Relaxed point defects in BeZnSi2As4 (I-4)

Each is one defect in a periodic cell, named by the atoms that it adds and removes. Nearby atoms may have rearranged, and its site needn't be the most stable one. Unless it was free, the lattice is the bulk crystal's, which may come from another functional.

Ni in place of one Si atom (As24Be6NiSi11Zn6, charge -2, atomic moments summing to 1.5 μB), loosely relaxed in r2SCAN:
48
Lattice="2.732 -8.196 -5.4069 2.732 8.196 -5.4069 8.196 -2.732 5.4069" pbc="T T T"
Be 5.468 -0.002 -10.775
Zn 5.402 -2.698 -8.076
Zn 5.527 2.692 -8.057
As 6.885 -4.073 -6.713
As 9.481 -1.397 -6.694
As 4.045 4.084 -6.684
As 3.955 -1.411 -6.638
As 6.977 1.4 -6.624
Ni 5.458 -0.002 -5.569
Si 5.465 -5.459 -5.418
Be 8.15 -2.721 -5.377
Si 10.915 -0.04 -5.382
Be 2.755 2.717 -5.375
As 6.765 -1.392 -4.18
As 4.144 1.396 -4.187
As 6.856 -6.908 -4.144
As 4.092 -4.049 -4.106
As 9.523 -4.027 -4.129
As 12.297 -1.457 -4.06
As 9.562 1.427 -4.098
As 6.84 4.032 -4.107
As 4.106 6.912 -4.071
Zn 8.157 -0.06 -2.755
Zn 2.772 0.051 -2.75
Si 5.479 -8.133 -2.661
Zn 8.19 -5.475 -2.709
Si 10.913 -2.797 -2.662
Si 5.51 -2.715 -2.736
Si 5.405 2.717 -2.745
Si 10.943 2.725 -2.684
Zn 8.196 5.462 -2.699
As 9.598 -6.861 -1.289
As 6.791 -4.093 -1.291
As 4.174 -1.354 -1.32
As 9.642 -1.332 -1.304
As 1.294 1.337 -1.293
As 6.758 1.361 -1.34
As 9.635 4.104 -1.281
Be 10.893 -5.513 -0.019
Be 5.514 -5.428 -0.009
Si 2.744 -2.713 0.011
Si 8.227 -2.723 -0.012
Be 5.48 0.004 -0.029
Si 8.165 2.727 -0.008
As 9.578 -4.175 1.3
As 6.828 -1.305 1.282
As 9.558 1.298 1.287
Si 8.195 -0.01 2.71

Ni in place of one Si atom (As24Be6NiSi11Zn6), relaxed in r2SCAN:
48
Lattice="2.732 -8.196 -5.4069 2.732 8.196 -5.4069 8.196 -2.732 5.4069" pbc="T T T"
Zn 5.559 -2.838 -8.082
Si 8.179 -0.043 -8.129
As 6.896 1.367 -6.772
As 3.979 4.115 -6.773
As 4.048 -1.394 -6.727
As 9.464 -1.413 -6.707
As 7.014 -4.145 -6.595
Si 5.466 0.022 -5.463
Si 5.473 -5.436 -5.372
Be 2.74 -2.713 -5.409
Si 10.903 -0.011 -5.433
Be 8.189 -2.708 -5.332
As 9.54 1.47 -4.164
As 4.203 1.58 -4.223
As 6.699 3.889 -4.203
As 6.82 -6.911 -4.085
As 4.072 -4 -4.101
As 9.557 -4.018 -4.073
As 6.825 -1.362 -4.097
As 12.293 -1.43 -4.133
As 4.074 6.845 -4.134
Zn 2.706 -5.453 -2.726
Zn 8.188 -5.472 -2.699
Si 5.457 -2.689 -2.709
Si 10.931 -2.716 -2.702
Zn 2.83 0.133 -2.739
Zn 8.115 0.145 -2.699
Ni 5.434 2.72 -2.689
Zn 8.069 5.342 -2.738
As 9.624 -6.815 -1.286
As 6.751 -4.086 -1.319
As 4.169 -1.321 -1.299
As 9.595 -1.301 -1.328
As 1.326 1.357 -1.28
As 9.597 4.107 -1.309
As 6.671 1.456 -1.205
Be 5.439 -5.464 -0.079
Si 2.709 -2.749 -0.072
Be 10.905 0.028 -0.058
Si 8.179 -2.7 -0.022
Be 5.46 0.011 0.043
Si 8.192 2.73 0.047
Be 10.921 5.451 -0.016
As 9.603 -4.088 1.273
As 6.78 -1.342 1.323
As 9.575 1.264 1.323
Si 8.183 -5.405 2.649
Si 8.184 -0.023 2.732

Ni in place of one Si atom (As24Be6NiSi11Zn6, charge +2), relaxed in r2SCAN:
48
Lattice="2.732 -8.196 -5.4069 2.732 8.196 -5.4069 8.196 -2.732 5.4069" pbc="T T T"
Zn 5.475 -2.752 -8.128
As 6.926 -4.106 -6.686
As 4.044 -1.374 -6.686
As 9.478 -1.384 -6.719
As 6.912 1.384 -6.73
As 4.024 4.074 -6.728
Si 5.45 -5.46 -5.419
Be 2.748 -2.729 -5.408
Be 8.222 -2.737 -5.404
Si 5.511 0.002 -5.425
Si 5.433 5.455 -5.441
As 6.839 -6.886 -4.122
As 4.079 -4.026 -4.114
As 9.552 -4.032 -4.1
As 6.851 -1.428 -4.097
As 12.311 -1.436 -4.135
As 9.566 1.441 -4.121
As 4.214 1.53 -4.091
As 6.742 3.917 -4.13
As 4.077 6.881 -4.129
Si 5.462 -8.207 -2.73
Zn 2.73 -5.473 -2.719
Zn 8.195 -5.473 -2.708
Si 5.468 -2.747 -2.709
Si 10.949 -2.728 -2.722
Zn 8.2 0.024 -2.717
Zn 2.766 0.054 -2.704
Zn 8.142 5.41 -2.708
Ni 5.483 2.753 -2.649
As 9.63 -6.805 -1.293
As 6.761 -4.116 -1.293
As 4.173 -1.361 -1.307
As 9.653 -1.336 -1.275
As 1.296 1.354 -1.311
As 6.71 1.371 -1.284
As 9.629 4.101 -1.317
Si 8.201 -8.205 -0.021
Be 5.482 -5.498 -0.024
Si 8.194 -2.724 -0.013
Be 5.42 -0.017 0
Be 10.926 0.036 0
Si 8.192 2.741 -0.011
As 9.603 -4.134 1.286
As 6.789 -1.323 1.287
As 9.566 1.28 1.304
Si 8.212 -5.449 2.684
Si 8.17 -0.002 2.705
Be 8.187 -2.733 5.384

Ni in place of one Si atom (As24Be6NiSi11Zn6, charge -4), relaxed in r2SCAN:
48
Lattice="2.732 -8.196 -5.4069 2.732 8.196 -5.4069 8.196 -2.732 5.4069" pbc="T T T"
Be 5.47 -0.004 -10.779
Zn 5.373 -2.689 -8.081
As 6.887 -4.052 -6.72
As 9.473 -1.395 -6.704
As 4.056 4.059 -6.7
As 4.066 -1.328 -6.632
As 6.9 1.325 -6.612
Be 2.769 -2.717 -5.47
Si 5.476 -5.445 -5.429
Be 8.143 -2.73 -5.352
Ni 5.477 -0.001 -5.429
Si 10.925 -0.041 -5.403
Be 2.759 2.708 -5.351
Be 8.209 2.69 -5.424
As 6.87 -6.92 -4.178
As 9.534 -4.021 -4.163
As 6.801 -1.395 -4.191
As 4.134 1.396 -4.218
As 4.113 -4.023 -4.123
As 12.298 -1.453 -4.076
As 9.557 1.393 -4.094
As 6.833 4.003 -4.12
As 4.122 6.904 -4.082
Si 5.579 -2.719 -2.756
Zn 2.793 0.072 -2.763
Si 5.352 2.704 -2.767
Si 5.462 -8.101 -2.657
Zn 2.851 -5.522 -2.666
Zn 8.201 -5.477 -2.74
Si 10.951 -2.832 -2.665
Zn 8.173 -0.119 -2.726
Zn 8.182 5.453 -2.712
As 6.755 1.365 -1.378
As 9.621 -6.839 -1.297
As 6.776 -4.155 -1.276
As 4.196 -1.376 -1.349
As 9.681 -1.362 -1.291
As 1.291 1.339 -1.299
As 9.645 4.093 -1.3
Be 5.493 -0.001 -0.059
Si 8.234 -2.755 -0.033
Si 2.753 -2.718 -0.007
Si 8.16 2.716 -0.023
As 9.596 -4.176 1.292
As 6.832 -1.319 1.263
As 9.556 1.284 1.261
Si 8.227 -5.492 2.705
Si 8.193 -0.009 2.697

Ni in place of one Si atom (As24Be6NiSi11Zn6, charge -3, atomic moments summing to 0.9 μB), loosely relaxed in r2SCAN:
48
Lattice="2.732 -8.196 -5.4069 2.732 8.196 -5.4069 8.196 -2.732 5.4069" pbc="T T T"
Be 5.471 -0.008 -10.775
Zn 5.383 -2.693 -8.074
As 6.885 -4.07 -6.717
As 3.986 -1.357 -6.657
As 9.472 -1.389 -6.704
As 4.054 4.071 -6.685
As 6.912 1.37 -6.631
Ni 5.475 -0.05 -5.5
Si 5.464 -5.449 -5.416
Be 8.134 -2.711 -5.363
Si 10.915 -0.039 -5.392
Be 2.775 2.698 -5.356
Be 8.217 2.702 -5.411
As 6.855 -6.914 -4.15
As 9.508 -4.021 -4.153
As 4.172 1.382 -4.193
As 4.102 -4.022 -4.118
As 6.784 -1.402 -4.131
As 12.299 -1.45 -4.076
As 9.558 1.4 -4.079
As 6.843 4.012 -4.106
As 4.113 6.904 -4.073
Zn 2.796 0.059 -2.752
Si 5.453 -8.108 -2.655
Zn 2.821 -5.501 -2.667
Zn 8.194 -5.478 -2.716
Si 10.923 -2.809 -2.689
Si 5.547 -2.739 -2.72
Zn 8.177 -0.1 -2.712
Si 5.394 2.708 -2.738
Si 10.949 2.71 -2.684
Zn 8.19 5.456 -2.698
As 9.613 -6.852 -1.289
As 6.779 -4.148 -1.259
As 4.188 -1.372 -1.323
As 9.671 -1.364 -1.281
As 1.3 1.331 -1.293
As 6.762 1.352 -1.338
As 9.638 4.093 -1.283
Be 10.93 -5.472 -0.046
Si 8.23 -2.752 -0.011
Si 2.753 -2.722 0.012
Be 5.482 -0.004 -0.029
Si 8.16 2.722 -0.005
As 9.591 -4.181 1.309
As 6.834 -1.317 1.28
As 9.559 1.285 1.28
Si 8.197 -0.016 2.711

Ni in place of one Si atom (As24Be6NiSi11Zn6, charge -1, atomic moments summing to 0.8 μB), loosely relaxed in r2SCAN:
48
Lattice="2.732 -8.196 -5.4069 2.732 8.196 -5.4069 8.196 -2.732 5.4069" pbc="T T T"
Zn 5.58 -2.847 -8.086
Si 8.181 -0.032 -8.103
As 4.056 -1.43 -6.742
As 9.491 -1.404 -6.7
As 6.894 1.366 -6.726
As 4.018 4.104 -6.73
As 7.047 -4.151 -6.609
Si 5.502 -5.448 -5.384
Be 2.742 -2.736 -5.409
Si 5.425 0.007 -5.447
Si 10.91 -0.007 -5.411
Be 2.743 8.176 -5.412
Be 8.204 -2.714 -5.342
As 4.15 1.488 -4.184
As 6.833 -6.924 -4.078
As 4.092 -4.018 -4.104
As 9.569 -4.03 -4.081
As 6.816 -1.388 -4.117
As 12.305 -1.438 -4.123
As 9.531 1.457 -4.136
As 6.743 3.952 -4.124
As 4.098 6.851 -4.124
Zn 2.796 0.07 -2.764
Zn 8.12 5.385 -2.753
Zn 2.726 -5.461 -2.712
Zn 8.197 -5.473 -2.699
Si 5.467 -2.7 -2.703
Si 10.942 -2.736 -2.7
Zn 8.094 0.107 -2.694
Ni 5.419 2.688 -2.693
As 9.634 -6.831 -1.291
As 6.758 -4.1 -1.311
As 4.172 -1.321 -1.306
As 9.602 -1.324 -1.336
As 1.336 1.346 -1.284
As 9.613 4.104 -1.307
As 6.657 1.444 -1.213
Be 5.429 -5.424 -0.025
Si 2.772 -2.753 -0.026
Si 8.195 -2.719 -0.017
Be 5.48 -0.003 0.039
Be 10.932 -0.024 -0.042
Si 8.198 2.714 0.03
As 9.585 -4.14 1.28
As 6.821 -1.333 1.321
As 9.601 1.26 1.306
Si 8.193 -5.447 2.68
Si 8.214 -0.023 2.721

Ni in place of one Si atom (As24Be6NiSi11Zn6, charge +1, atomic moments summing to 0.7 μB), relaxed in r2SCAN:
48
Lattice="2.732 -8.196 -5.4069 2.732 8.196 -5.4069 8.196 -2.732 5.4069" pbc="T T T"
Zn 5.508 -2.79 -8.104
Si 8.182 -0.024 -8.131
As 6.897 1.381 -6.755
As 3.994 4.098 -6.751
As 4.035 -1.382 -6.705
As 9.471 -1.396 -6.714
As 6.962 -4.121 -6.638
Si 5.453 -5.447 -5.392
Be 2.736 -2.72 -5.406
Be 8.2 -2.716 -5.367
Si 5.481 0.017 -5.448
As 4.204 1.558 -4.157
As 6.723 3.92 -4.181
As 6.825 -6.893 -4.099
As 4.069 -4.009 -4.106
As 9.551 -4.018 -4.085
As 6.83 -1.391 -4.099
As 12.297 -1.428 -4.137
As 9.546 1.46 -4.144
As 4.069 6.867 -4.128
Zn 2.71 -5.459 -2.724
Zn 8.19 -5.469 -2.702
Si 5.456 -2.712 -2.711
Si 10.937 -2.714 -2.713
Zn 2.784 0.095 -2.722
Zn 8.154 0.086 -2.712
Ni 5.465 2.752 -2.674
Zn 8.106 5.385 -2.729
As 9.622 -6.809 -1.289
As 6.75 -4.096 -1.309
As 4.166 -1.335 -1.307
As 9.619 -1.314 -1.301
As 1.302 1.36 -1.294
As 9.609 4.111 -1.315
As 6.691 1.418 -1.242
Be 5.456 -5.48 -0.057
Si 2.695 -2.734 -0.059
Si 8.179 -8.202 -0.024
Si 8.18 -2.708 -0.021
Be 5.434 0.003 0.019
Be 10.912 0.033 -0.026
Si 8.191 2.743 0.019
As 9.593 -4.107 1.277
As 6.78 -1.325 1.299
As 9.564 1.276 1.315
Si 8.192 -5.423 2.664
Si 8.171 -0.01 2.718
Be 8.183 -2.737 5.389

Ge in place of one As atom (As47Be12GeSi24Zn12, charge -1), relaxed in r2SCAN:
96
Lattice="-8.196 -8.196 -5.4069 8.196 -8.196 -5.4069 5.464 -5.464 10.8138" pbc="T T T"
Be 0.001 -16.389 -10.811
Zn 0.001 -13.658 -8.106
As 1.432 -15.01 -6.696
As -1.437 -12.302 -6.705
As 4.03 -12.306 -6.701
Be 2.727 -13.651 -5.395
Si 0.007 -10.928 -5.414
Si 5.457 -10.926 -5.404
Be -2.738 -8.201 -5.409
As 4.084 -14.961 -4.106
As -1.379 -14.936 -4.117
As 1.359 -12.358 -4.11
As 6.835 -12.366 -4.109
As -6.838 -9.492 -4.109
As -1.374 -9.491 -4.113
As 4.083 -9.49 -4.103
As -4.087 -6.899 -4.107
As 1.375 -6.898 -4.114
As 6.84 -6.893 -4.111
Zn 2.702 -16.355 -2.668
Si 0.026 -13.688 -2.683
Si 5.448 -13.652 -2.699
Zn -2.736 -10.923 -2.7
Zn 2.735 -10.944 -2.703
Zn 8.193 -10.928 -2.705
Si -5.47 -8.189 -2.699
Si 0.006 -8.2 -2.707
Si 5.466 -8.195 -2.705
Zn -2.727 -5.462 -2.703
Zn 2.734 -5.466 -2.703
As 4.168 -17.746 -1.308
Ge 1.268 -15.091 -1.272
As 6.755 -15.034 -1.298
As -1.305 -12.277 -1.315
As 4.17 -12.277 -1.281
As -4.17 -9.565 -1.296
As 1.295 -9.584 -1.296
As 6.767 -9.567 -1.295
As -1.294 -6.825 -1.301
As 4.156 -6.828 -1.298
As 1.291 -4.107 -1.301
Si 2.733 -19.113 -0.005
Be 5.454 -16.387 0.003
Si -2.72 -13.654 -0.011
Si 2.701 -13.686 -0.036
Si 8.189 -13.657 -0.005
Be -0.007 -10.939 0.002
Be 5.469 -10.922 -0.003
Si -2.734 -8.188 0.004
Si 2.731 -8.209 -0.003
Si 8.192 -8.19 0.01
Be -0.003 -5.463 -0.003
Be 5.46 -5.469 -0.01
Si 2.731 -2.735 -0.009
As 1.358 -17.694 1.311
As 6.819 -17.683 1.298
As 4.112 -15.078 1.299
As 9.572 -15.085 1.301
As -4.102 -12.225 1.297
As 1.372 -12.216 1.294
As 6.82 -12.217 1.301
As -1.356 -9.632 1.299
As 4.112 -9.63 1.306
As 9.586 -9.627 1.293
As 1.357 -6.762 1.293
As 4.109 -4.167 1.293
Si 2.744 -16.386 2.692
Si 8.198 -16.388 2.705
Zn 0.013 -13.657 2.683
Zn 5.465 -13.662 2.703
Zn 10.932 -13.652 2.707
Si -2.731 -10.93 2.712
Si 2.72 -10.924 2.704
Si 8.202 -10.916 2.698
Zn -0.002 -8.194 2.705
Zn 5.484 -8.19 2.699
Si 2.735 -5.47 2.7
As 1.432 -15.019 4.103
As 6.903 -15.007 4.11
As -1.425 -12.315 4.106
As 4.016 -12.311 4.108
As 9.495 -12.296 4.109
As 6.893 -9.56 4.119
As 1.432 -9.545 4.119
As 4.035 -6.843 4.111
As 1.436 -4.091 4.105
Be 8.202 -13.654 5.406
Si -0.003 -10.929 5.407
Si 5.454 -10.937 5.392
Be 2.73 -8.188 5.41
Be 8.186 -8.212 5.418
Be 2.731 -2.733 5.405
As 4.087 -9.49 6.702
As 6.839 -6.905 6.704
Si 5.457 -8.184 8.111
As 4.159 -6.82 9.526

Ge in place of one As atom (As47Be12GeSi24Zn12, charge +1), relaxed in r2SCAN:
96
Lattice="-8.196 -8.196 -5.4069 8.196 -8.196 -5.4069 5.464 -5.464 10.8138" pbc="T T T"
Zn 0.004 -13.654 -8.102
As 1.441 -15.012 -6.696
As -1.437 -12.292 -6.704
As 4.034 -12.297 -6.699
Si -0.023 -16.367 -5.421
Be 2.717 -13.634 -5.409
Si -5.462 -10.926 -5.391
Si -0.011 -10.899 -5.423
Si 5.474 -10.929 -5.408
Be -8.185 -8.2 -5.403
Be -2.746 -8.195 -5.393
Be 2.732 -8.202 -5.39
As -1.409 -14.938 -4.14
As 4.033 -14.908 -4.051
As 6.84 -12.363 -4.1
As 1.376 -12.311 -4.141
As -6.841 -9.495 -4.098
As -1.381 -9.483 -4.096
As 4.099 -9.491 -4.107
As -4.083 -6.892 -4.094
As 1.367 -6.902 -4.093
As 6.855 -6.914 -4.095
Si 0.01 -13.65 -2.793
Zn 2.77 -16.52 -2.741
Si 5.464 -13.638 -2.669
Zn -2.725 -10.922 -2.699
Zn 2.74 -10.925 -2.696
Zn 8.205 -10.933 -2.692
Si -5.465 -8.193 -2.699
Si -0.013 -8.196 -2.678
Si 5.465 -8.197 -2.694
Zn -2.726 -5.46 -2.69
Zn 2.716 -5.482 -2.673
As 6.759 -15.033 -1.283
As -1.263 -12.293 -1.29
As 4.191 -12.24 -1.273
As -4.171 -9.569 -1.276
As 1.302 -9.567 -1.289
As 6.767 -9.573 -1.295
As -1.317 -6.813 -1.262
As 4.158 -6.827 -1.29
As 1.299 -4.112 -1.275
As 4.167 -17.754 -1.242
Ge 1.181 -14.97 -1.218
Be 5.471 -16.375 0.027
Si -2.713 -13.663 -0.013
Si 8.195 -13.661 0.013
Si 2.761 -13.64 -0.001
Be -5.45 -10.929 0.014
Be 0.015 -10.924 0.004
Be 5.48 -10.901 0.021
Si -2.762 -8.198 0.039
Si 2.733 -8.196 0.017
Be -0.005 -5.467 0.021
Be 5.447 -5.452 -0.019
As 1.365 -17.726 1.337
As 6.82 -17.684 1.309
As -1.297 -15.088 1.266
As 4.122 -15.078 1.315
As 9.576 -15.092 1.306
As -4.099 -12.231 1.306
As 1.364 -12.209 1.315
As 6.814 -12.228 1.302
As -1.355 -9.62 1.314
As 4.115 -9.62 1.316
As 9.512 -9.627 1.309
As 1.36 -6.754 1.311
As 4.115 -4.163 1.309
Si 2.736 -16.381 2.704
Si 8.196 -16.384 2.711
Zn 0.019 -13.65 2.711
Zn 5.469 -13.652 2.72
Zn 10.939 -13.668 2.712
Si 8.181 -10.957 2.724
Si -2.729 -10.929 2.705
Si 2.74 -10.918 2.723
Zn 0.008 -8.186 2.718
Zn 5.474 -8.182 2.708
Si 2.737 -5.455 2.716
As 1.433 -15.019 4.122
As 6.906 -14.999 4.114
As -1.436 -12.299 4.119
As 4.017 -12.316 4.127
As 9.501 -12.317 4.124
As 6.872 -9.58 4.109
As 1.433 -9.547 4.127
As 4.034 -6.837 4.122
As 1.437 -4.085 4.134
Si 10.928 -10.958 5.439
Si 0.002 -10.925 5.422
Si 5.447 -10.949 5.419
Be 8.22 -8.343 5.396
Be 2.736 -8.19 5.419
As 4.099 -9.488 6.713
Si 5.499 -8.208 8.103
As 4.19 -6.819 9.512

One Si vacancy (As32Be8Si15Zn8), relaxed in r2SCAN:
63
Lattice="-10.9281 0 0 0 -10.9281 0 16.3921 16.3921 10.8138" pbc="T T T"
Si -8.19 -8.189 0.011
Si -2.722 -8.21 0.023
Be -5.465 -5.465 0.006
Be 0.011 -5.423 0.045
Si -8.239 -2.717 0.037
As -4.104 -1.289 1.232
As -4.106 -6.766 1.309
As 1.352 -6.752 1.309
As -6.838 -4.159 1.294
As -1.37 -4.089 1.342
As 1.3 -1.255 1.347
As -6.806 1.306 1.307
As -1.352 1.253 1.29
Si -2.717 -5.469 2.701
Si 2.676 -5.398 2.718
Zn -5.465 -2.694 2.652
Zn -0.536 -2.219 2.737
Si -2.463 -0.361 2.66
Si 2.734 0.023 2.714
Zn -5.375 2.659 2.745
Zn -0.003 2.701 2.686
As 1.28 -3.947 4.034
As -3.844 1.176 4.036
As -4.074 -4.11 4.076
As 4.027 -1.383 4.102
As 1.475 1.424 4.132
As -1.425 4.078 4.102
As 4.016 4.095 4.089
As -0.052 -0.139 5.282
Be 2.7 -2.747 5.377
Si 5.516 -0.018 5.353
Be -2.708 2.664 5.355
Be 2.765 2.748 5.428
Si 5.438 5.444 5.408
Si 0.025 5.473 5.363
Be 7.96 7.889 5.641
As 4.144 1.425 6.672
As 9.577 1.437 6.705
As 1.382 4.045 6.703
As 6.862 4.001 6.657
As 4.081 6.906 6.699
As 9.609 6.906 6.692
As 1.462 9.504 6.75
As 6.855 9.495 6.718
Si 5.481 2.736 8.097
Si 10.925 2.745 8.116
Zn 2.741 5.467 8.118
Zn 8.195 5.456 8.078
Si 5.458 8.202 8.13
Si 10.959 8.228 8.117
Zn 8.226 10.943 8.119
Zn 2.794 10.951 8.122
As 4.172 4.095 9.51
As 9.602 4.118 9.527
As 6.783 6.821 9.499
As 12.23 6.825 9.519
As 9.638 9.576 9.527
As 6.763 12.289 9.52
As 12.217 12.261 9.485
As 4.182 9.588 9.563
Be 5.478 5.494 10.788
Be 10.917 5.475 10.802
Si 13.62 13.638 10.776

S in place of one As atom (As23Be6SSi12Zn6, charge -1), relaxed in r2SCAN:
48
Lattice="2.732 -8.196 -5.4069 2.732 8.196 -5.4069 8.196 -2.732 5.4069" pbc="T T T"
Zn 5.482 -2.783 -8.083
Zn 5.446 2.708 -8.128
As 6.958 -4.118 -6.676
As 4.012 -1.387 -6.699
As 9.504 -1.382 -6.71
As 6.902 1.364 -6.724
As 4.027 4.075 -6.709
Si 5.471 -5.453 -5.418
Be 2.732 -2.725 -5.397
Be 8.198 -2.711 -5.4
Si 5.448 -0.016 -5.417
Si 10.915 0.016 -5.4
Be 8.194 2.719 -5.398
Si 5.47 5.428 -5.389
As 12.285 -1.443 -4.152
As 6.845 -6.902 -4.148
As 4.084 -4.043 -4.121
As 9.476 -4.014 -4.131
As 6.831 -1.449 -4.128
As 4.066 1.415 -4.132
As 9.531 1.435 -4.085
As 6.832 3.972 -4.079
As 4.101 6.867 -4.118
Si 10.906 -2.77 -2.751
Si 5.482 -8.215 -2.721
Zn 8.187 -5.467 -2.711
Si 5.462 -2.752 -2.709
Zn 2.717 -0.018 -2.711
Zn 8.12 0.005 -2.668
Si 5.45 2.632 -2.67
S 6.642 1.352 -1.385
As 9.69 4.177 -1.38
As 9.627 -6.808 -1.298
As 6.754 -4.118 -1.289
As 4.157 -1.385 -1.308
As 9.627 -1.331 -1.3
As 1.315 1.367 -1.297
Be 5.488 0.058 -0.133
Si 8.191 -2.709 -0.012
Be 0.029 0.007 -0.03
Be 10.926 -0.008 0.002
Si 8.973 3.487 0.786
As 6.8 -1.248 1.244
As 9.563 -4.17 1.273
As 9.605 1.241 1.303
Si 8.197 -5.448 2.709
Zn 5.469 -2.713 2.656
Si 8.2 0.012 2.698

S in place of one As atom (As23Be6SSi12Zn6, atomic moments summing to 0.5 μB), loosely relaxed in r2SCAN:
48
Lattice="2.732 -8.196 -5.4069 2.732 8.196 -5.4069 8.196 -2.732 5.4069" pbc="T T T"
Zn 5.519 -2.732 -8.061
Zn 5.465 2.734 -8.1
As 6.96 -4.123 -6.677
As 4.027 -1.373 -6.71
As 9.516 -1.374 -6.698
As 6.92 1.38 -6.71
As 4.023 4.079 -6.693
Be 2.781 -8.162 -5.378
Si 5.463 -5.453 -5.413
Be 2.729 -2.721 -5.403
Be 8.247 -2.746 -5.397
Si 5.471 -0.012 -5.433
Si 10.928 0.013 -5.39
Be 8.206 2.731 -5.394
Si 5.458 5.427 -5.374
As 4.053 1.397 -4.166
As 6.855 -6.885 -4.141
As 4.081 -4.034 -4.119
As 9.606 -4.014 -4.104
As 6.829 -1.468 -4.142
As 12.309 -1.421 -4.104
As 9.545 1.45 -4.078
As 6.84 3.979 -4.065
As 4.113 6.898 -4.094
Si 5.501 -8.192 -2.702
Zn 8.215 -5.446 -2.729
Si 5.456 -2.746 -2.706
Si 10.925 -2.695 -2.685
Zn 2.717 -0.018 -2.711
Zn 8.136 -0.015 -2.74
Si 5.405 2.637 -2.719
S 6.544 1.258 -1.472
As 9.623 -6.803 -1.294
As 6.761 -4.115 -1.306
As 4.136 -1.395 -1.301
As 9.589 -1.308 -1.288
As 1.31 1.369 -1.307
As 9.698 4.181 -1.28
Be 5.435 0.017 -0.107
Si 8.178 -2.718 -0.009
Be 10.907 0.009 0.005
Si 8.326 2.797 0.061
As 6.808 -1.25 1.248
As 9.554 -4.162 1.279
As 9.636 1.305 1.354
Si 8.205 -5.438 2.729
Zn 5.489 -2.716 2.691
Si 8.197 0.019 2.705

S in place of one As atom (As47Be12SSi24Zn12, charge +1), relaxed in r2SCAN:
96
Lattice="-8.196 -8.196 -5.4069 8.196 -8.196 -5.4069 5.464 -5.464 10.8138" pbc="T T T"
Zn 0.007 -13.662 -8.114
As 1.437 -15.026 -6.711
As -1.431 -12.312 -6.702
As 4.029 -12.308 -6.708
Be 2.734 -19.118 -5.399
Be -2.724 -13.652 -5.39
Be 2.734 -13.667 -5.418
Si -0.01 -10.934 -5.403
Si 5.467 -10.934 -5.417
Be 2.723 -8.2 -5.409
As -1.361 -14.978 -4.09
As 4.083 -14.943 -4.102
As 1.395 -12.376 -4.1
As 6.848 -12.357 -4.109
As -6.837 -9.489 -4.11
As -1.373 -9.489 -4.106
As 4.093 -9.491 -4.117
As -4.084 -6.895 -4.111
As 1.383 -6.894 -4.105
As 6.843 -6.902 -4.107
Zn 2.752 -16.415 -2.724
Si -0.009 -13.651 -2.706
Si 5.483 -13.667 -2.708
Zn -2.715 -10.931 -2.707
Zn 2.73 -10.909 -2.708
Zn 8.21 -10.928 -2.703
Si -5.452 -8.204 -2.71
Si -0.001 -8.189 -2.703
Si 5.464 -8.197 -2.704
Zn -2.726 -5.465 -2.704
Zn 2.741 -5.457 -2.706
As 4.156 -17.745 -1.284
As 6.769 -15.044 -1.296
S 1.305 -14.935 -1.301
As -1.281 -12.299 -1.277
As 4.152 -12.299 -1.315
As -4.159 -9.585 -1.295
As 1.3 -9.562 -1.298
As 6.754 -9.587 -1.303
As -1.301 -6.817 -1.289
As 4.18 -6.813 -1.291
As 1.305 -4.113 -1.295
Be 0.026 -16.365 -0.03
Be 5.476 -16.399 -0.005
Si 8.2 -13.666 -0.001
Si 2.751 -13.649 0.019
Be 0.008 -10.915 -0.001
Be 5.453 -10.935 0.004
Si -2.738 -8.203 -0.003
Si 2.731 -8.185 -0.004
Si 8.195 -8.207 -0.018
Be 0.003 -5.464 0.002
Si 2.731 -2.731 0
Be -0.001 -0.003 -0.003
As 1.356 -17.671 1.275
As 6.824 -17.692 1.296
As 4.097 -15.115 1.284
As 9.577 -15.102 1.294
As -4.109 -12.221 1.299
As 1.341 -12.236 1.296
As 6.821 -12.228 1.293
As -1.352 -9.625 1.296
As 4.104 -9.63 1.29
As 9.557 -9.625 1.308
As 1.359 -6.754 1.302
As 4.112 -4.161 1.303
Si 2.722 -16.4 2.713
Si 8.197 -16.397 2.699
Zn -0.01 -13.66 2.723
Zn 5.464 -13.657 2.697
Zn 10.934 -13.668 2.699
Si -2.732 -10.92 2.694
Si 2.746 -10.934 2.701
Si 8.192 -10.94 2.707
Zn 0.012 -8.197 2.701
Zn 5.446 -8.204 2.708
Si 2.733 -5.454 2.705
As 1.436 -15.012 4.115
As 6.889 -15.029 4.106
As -1.447 -12.296 4.114
As 4.044 -12.302 4.111
As 9.493 -12.317 4.108
As 1.438 -9.56 4.103
As 6.911 -9.538 4.097
As 4.024 -6.84 4.109
As 1.434 -4.085 4.12
Be 2.739 -13.654 5.408
Si 0.002 -10.931 5.399
Si 5.476 -10.918 5.411
Si 10.923 -10.943 5.406
Be 2.737 -8.203 5.404
Si 5.452 -5.473 5.41
As 4.096 -9.492 6.706
As 6.858 -6.89 6.691
Si 5.481 -8.204 8.103
As 4.175 -6.824 9.509
